Relaxed structures from a DFT study of C on Ga's site in GaAlAs2 (P-4m2)

They can include metastable forms and reference structures, such as a clean host or a free molecule. Learned potentials proposed many of the starting structures, and made any amorphous part.

A periodic cell (Al12As24CGa11, charge -2, net moment 1 μB), relaxed in HSE06:
48
Lattice="-4.0142 -8.0284 -5.6691 4.0142 -8.0284 5.6691 -8.0284 4.0142 5.6691" pbc="T T T"
Al -2.157 -6.004 -2.915
Al -5.882 -5.948 -2.886
As -1.999 -11.899 -1.477
As -6.005 -7.988 -1.472
As -2.006 -8.007 -1.455
As -1.996 -4.106 -1.388
As -6.041 -3.987 -1.42
Ga -8.175 -3.943 -0.128
Ga -3.982 -12.013 -0.001
Ga -4.01 -8.054 -0.008
Ga 0.001 -4.136 0.03
Ga -4.025 -4.03 -0.013
Ga -0.005 -12.019 0.137
Ga 0.003 -8.136 0.061
As -0.109 -1.922 1.061
As -0.03 -14.207 1.237
As -8.023 -5.971 1.347
As -4.009 -6.035 1.433
As -8.096 -2.003 1.425
As -4.059 -2.019 1.426
As -4.001 -10.037 1.476
As 0.076 -6.109 1.496
As 0.221 -10.035 1.584
Al -10.107 -5.909 2.658
Al -1.988 -1.94 2.726
Al -1.904 -10.023 2.814
Al -6.043 -6.058 2.829
Al -1.981 -6.007 2.847
Al -6.077 -2.023 2.825
Al -6.02 -10.165 2.958
As -6.035 -4.035 4.237
As -1.969 -3.946 4.196
As -6.032 -0.014 4.222
As -6.059 -8.063 4.258
As -1.992 -8.009 4.262
As -6.416 -12.131 4.421
As 2.097 -7.886 4.484
C -8.38 2.938 4.869
Ga -4 -3.987 5.646
Ga -4.007 0.01 5.638
Ga -4.037 -8.021 5.674
Ga -0.012 -7.986 5.757
As -3.942 -5.993 7.069
As -3.958 -1.99 7.092
As 0.034 -5.966 7.156
Al -1.987 -5.949 8.549
Al -5.909 -1.952 8.587
Al -5.534 -5.944 8.958

A periodic cell (Al12As24CGa11, charge -3), relaxed in HSE06:
48
Lattice="-4.0142 -8.0284 -5.6691 4.0142 -8.0284 5.6691 -8.0284 4.0142 5.6691" pbc="T T T"
Al -2.147 -6.027 -2.956
Al -5.865 -5.944 -2.876
As -1.985 -11.895 -1.51
As -6 -7.984 -1.456
As -1.981 -8.015 -1.488
As -1.984 -4.154 -1.406
As -5.952 -3.99 -1.413
Ga -8.257 -3.633 -0.484
Ga -3.952 -12 0.005
Ga -3.977 -8.063 -0.024
Ga 0.025 -8.124 0.042
Ga -8.004 -7.985 0.038
Ga -3.978 -4.05 -0.002
Ga 0.005 -12.041 0.116
As -0.17 -1.969 1.066
As -0.045 -14.235 1.218
As -8.012 -5.824 1.226
As -4.004 -6.051 1.442
As -8.08 -1.979 1.408
As -4.068 -2.026 1.44
As -3.978 -10.026 1.477
As 0.25 -10.034 1.549
As 0.101 -6.114 1.511
Al -10.068 -5.904 2.587
Al -1.863 -10.046 2.798
Al -6.093 -6.068 2.784
Al -6.09 -2.023 2.837
Al -2.006 -1.953 2.76
Al -1.972 -6.026 2.858
Al -5.872 -10.306 3.143
As -6.059 -8.072 4.243
As -6.01 -4.052 4.232
As -1.964 -3.964 4.218
As -6.002 -0.016 4.238
As -2.016 -8.03 4.273
As -6.677 -12.218 4.549
As 2.02 -7.9 4.483
C -8.521 2.868 4.888
Ga -4.067 -7.975 5.698
Ga -3.993 -3.949 5.692
Ga -8.018 -0.154 5.68
Ga -0.056 -7.977 5.784
As -3.952 -5.968 7.101
As 0.021 -5.948 7.194
As -3.844 -1.974 7.16
Al -2.012 -5.915 8.608
Al -5.851 -1.964 8.586
Al -5.59 -5.973 8.963

A periodic cell (Al12As24CGa11, charge +1), relaxed in DD-RSH-CAM:
48
Lattice="-4.0142 -8.0284 -5.6691 4.0142 -8.0284 5.6691 -8.0284 4.0142 5.6691" pbc="T T T"
Al -6.023 -6.094 -2.9
As -2.023 -11.981 -1.46
As -6.073 -4.067 -1.482
As -2.062 -4.08 -1.494
As -6.033 -8.03 -1.42
As -2.023 -8.042 -1.391
Ga -4.012 -12.022 0.007
Ga -4.046 -8.055 0.045
Ga 0.015 -8.034 0.026
Ga -8.111 -4.043 0.001
Ga -4.06 -4.04 -0.026
As -0.017 -14.34 1.196
As -0.014 -1.72 1.194
As -8.022 -6.028 1.429
As -3.998 -6.024 1.43
As -8.015 -2.023 1.399
As -4.025 -2.03 1.41
As -4.047 -10.068 1.499
As 0.04 -10.069 1.473
As 0.052 -5.993 1.462
Al -1.995 -10.045 2.849
Al -6.005 -6.012 2.831
Al -1.978 -6.006 2.83
Al -10.057 -5.944 2.769
Al -10.054 -2.107 2.758
Al -6.025 -2.025 2.829
Al -1.995 -1.932 2.761
Al -6.094 -10.051 2.901
As -5.972 -8.018 4.234
As -1.909 -8.019 4.234
As -6.02 -4.017 4.242
As -1.957 -3.96 4.178
As -6.03 -0.01 4.221
As -6.332 -12.042 4.444
As 2.281 -8.017 4.458
Ga -8 -8.072 5.619
Ga -3.982 -3.986 5.624
Ga -8.051 0.041 5.613
Ga -3.95 -8.029 5.66
Ga 0.07 -8.004 5.746
C 4.001 -8.025 5.668
Ga -4.033 0.006 5.667
As -4.006 -6.001 7.06
As -0.058 -5.973 7.145
As -4.011 -2.004 7.082
Al -5.946 -6.011 8.562
Al -2.094 -5.997 8.565
Al -5.946 -2.003 8.571

A periodic cell (Al12As24CGa11, net moment 1 μB), relaxed in DD-RSH-CAM:
48
Lattice="-4.0142 -8.0284 -5.6691 4.0142 -8.0284 5.6691 -8.0284 4.0142 5.6691" pbc="T T T"
Al -5.987 -6.061 -2.912
As -2.007 -12.005 -1.458
As -6.01 -8.031 -1.451
As -6.069 -4.051 -1.475
As -2.026 -4.062 -1.474
As -2.014 -8.031 -1.437
Ga -4.004 -12.024 -0.002
Ga -4.022 -8.058 0.015
Ga -8.113 -4.04 -0.014
Ga -4.042 -4.021 -0.035
Ga -0.01 -3.977 -0.012
As -0.014 -14.281 1.208
As -0.001 -1.78 1.191
As -8.028 -6.03 1.429
As -3.99 -6.023 1.408
As -8.021 -2.018 1.397
As -4.014 -2.024 1.417
As -4.041 -10.059 1.486
As 0.056 -10.042 1.454
As 0.053 -6.016 1.463
Al -10.077 -2.06 2.745
Al -1.954 -1.959 2.744
Al -1.98 -10.041 2.833
Al -10.086 -5.978 2.759
Al -6 -6.02 2.819
Al -1.979 -6.016 2.832
Al -6.024 -2.019 2.824
Al -6.081 -10.069 2.898
As -5.997 -8.021 4.231
As -1.915 -8.028 4.24
As -6.01 -4.021 4.235
As -1.968 -3.969 4.185
As -6.034 -0.006 4.22
As -6.291 -12.05 4.411
As 2.269 -8.016 4.427
Ga -3.965 -8.029 5.648
Ga -3.98 -4.004 5.64
Ga -4.015 0.013 5.642
Ga -8.012 -8.074 5.661
Ga 0.095 -8.008 5.721
Ga -8.018 -4.011 5.68
As -4.008 -6.02 7.074
As -0.032 -5.979 7.129
As -4.001 -1.994 7.066
Al -5.955 -5.995 8.57
Al -2.063 -5.984 8.558
Al -5.942 -2.024 8.564
C -4.019 -4.011 11.322

A periodic cell (Al12As24CGa11, charge -1), relaxed in DD-RSH-CAM:
48
Lattice="-4.0142 -8.0284 -5.6691 4.0142 -8.0284 5.6691 -8.0284 4.0142 5.6691" pbc="T T T"
Al -5.985 -6.111 -2.941
As -2.043 -12.053 -1.474
As -5.985 -4.075 -1.517
As -2.019 -3.996 -1.514
As -6.034 -8.039 -1.426
As -2.034 -8.043 -1.405
Ga -0.042 -12.163 -0.039
Ga -4.043 -8.065 0.043
Ga -8.027 -8.033 0.036
Ga -0.02 -8.025 0.005
Ga -7.99 -4.029 -0.022
Ga -3.999 -4.014 -0.042
C -11.072 -4.02 0.708
As 0.098 -14.335 1.28
As 0.105 -1.742 1.274
As -0.032 -10.099 1.385
As -8 -6.015 1.439
As -4.024 -6.015 1.415
As -0.022 -5.945 1.379
As -7.987 -2.015 1.421
As -4.004 -1.989 1.377
As -4.1 -10.087 1.496
Al -1.95 -1.93 2.726
Al -2.026 -10.046 2.816
Al -10.036 -5.989 2.802
Al -2.008 -6.006 2.812
Al -10.028 -2.06 2.793
Al -5.984 -2.001 2.825
Al 1.934 -9.917 2.864
Al 1.926 -6.107 2.874
Al -6.01 -6.019 2.85
Al -6.119 -10.088 2.963
As -2.034 -8.021 4.218
As -6.017 -4.003 4.247
As -1.98 -3.96 4.172
As -6.008 -0.001 4.244
As -6.019 -8.023 4.263
As 2.131 -8.008 4.346
As -6.19 -12.044 4.557
Ga 0.03 -8.003 5.579
Ga -8.059 0.118 5.61
Ga -4.009 -8.009 5.704
Ga -3.982 -3.982 5.661
Ga -0.008 -4.026 5.673
As -4.041 -5.981 7.122
As -0.069 -6.022 7.126
As -4.057 -2.01 7.139
Al -2.075 -5.965 8.609

A periodic cell (Al12As24CGa11, charge -2, net moment 1 μB), relaxed in DD-RSH-CAM:
48
Lattice="-4.0142 -8.0284 -5.6691 4.0142 -8.0284 5.6691 -8.0284 4.0142 5.6691" pbc="T T T"
Al -5.879 -5.951 -2.889
Al -2.162 -6.005 -2.926
As -1.992 -11.897 -1.481
As -6.001 -7.989 -1.477
As -2.006 -7.999 -1.464
As -1.995 -4.112 -1.393
As -6.051 -3.985 -1.429
Ga -8.181 -3.946 -0.126
Ga -3.981 -12.009 -0.004
Ga -4.006 -8.059 -0.008
Ga 0.001 -4.133 0.035
Ga -4.03 -4.027 -0.018
Ga -0.007 -12.031 0.144
Ga 0.001 -8.133 0.061
As -0.107 -1.912 1.068
As -0.035 -14.238 1.228
As -8.028 -5.973 1.356
As -4.005 -6.033 1.431
As -8.096 -2.001 1.425
As -4.062 -2.021 1.435
As -4.003 -10.039 1.487
As 0.078 -6.11 1.51
As 0.231 -10.035 1.587
Al -10.115 -5.907 2.66
Al -1.984 -1.938 2.725
Al -1.899 -10.022 2.809
Al -6.041 -6.059 2.824
Al -6.081 -2.026 2.828
Al -1.983 -6.007 2.85
Al -6.02 -10.166 2.963
As -6.034 -4.041 4.234
As -1.972 -3.942 4.191
As -6.037 -0.009 4.213
As -6.068 -8.06 4.251
As -1.989 -8.013 4.258
As -6.42 -12.123 4.426
As 2.103 -7.884 4.483
C -8.378 2.937 4.868
Ga -3.999 -3.989 5.649
Ga -4.008 0.013 5.634
Ga -4.041 -8.019 5.669
Ga -0.009 -7.986 5.759
As -3.943 -5.997 7.078
As -3.951 -1.986 7.094
As 0.037 -5.961 7.159
Al -1.983 -5.939 8.552
Al -5.901 -1.952 8.59
Al -5.539 -5.947 8.96

A periodic cell (Al12As24CGa11, charge -3), relaxed in DD-RSH-CAM:
48
Lattice="-4.0142 -8.0284 -5.6691 4.0142 -8.0284 5.6691 -8.0284 4.0142 5.6691" pbc="T T T"
Al -2.149 -6.035 -2.955
Al -5.87 -5.951 -2.876
As -1.985 -11.888 -1.518
As -6.001 -7.99 -1.464
As -1.982 -8.019 -1.485
As -1.995 -4.155 -1.41
As -5.959 -3.992 -1.424
Ga -8.263 -3.649 -0.485
Ga -3.955 -11.998 -0.002
Ga -3.981 -8.063 -0.025
Ga 0.027 -8.138 0.045
Ga -8 -7.986 0.041
Ga 0.008 -4.169 0.012
Ga -3.989 -4.05 0.003
Ga 0.009 -12.037 0.103
As -0.173 -1.961 1.069
As -0.048 -14.236 1.214
As -8.014 -5.82 1.231
As -8.087 -1.988 1.403
As -4.064 -2.023 1.441
As -3.972 -10.026 1.478
As -4 -6.053 1.451
As 0.107 -6.123 1.514
As 0.25 -10.047 1.568
Al -10.074 -5.896 2.583
Al -1.866 -10.039 2.804
Al -6.093 -6.058 2.783
Al -6.092 -2.023 2.825
Al -2.005 -1.956 2.76
Al -1.966 -6.022 2.856
Al -5.863 -10.305 3.142
As -6.05 -8.067 4.227
As -6.011 -4.041 4.226
As -1.97 -3.965 4.214
As -5.999 -0.026 4.238
As -2.014 -8.021 4.269
As -6.686 -12.21 4.545
As 2.029 -7.901 4.485
C -8.517 2.866 4.889
Ga -4.065 -7.973 5.698
Ga -3.996 -3.946 5.693
Ga -0.055 -7.97 5.785
As -3.945 -5.965 7.111
As 0.019 -5.939 7.198
As -3.842 -1.974 7.172
Al -2.006 -5.918 8.619
Al -5.849 -1.963 8.593
Al -5.589 -5.975 8.965
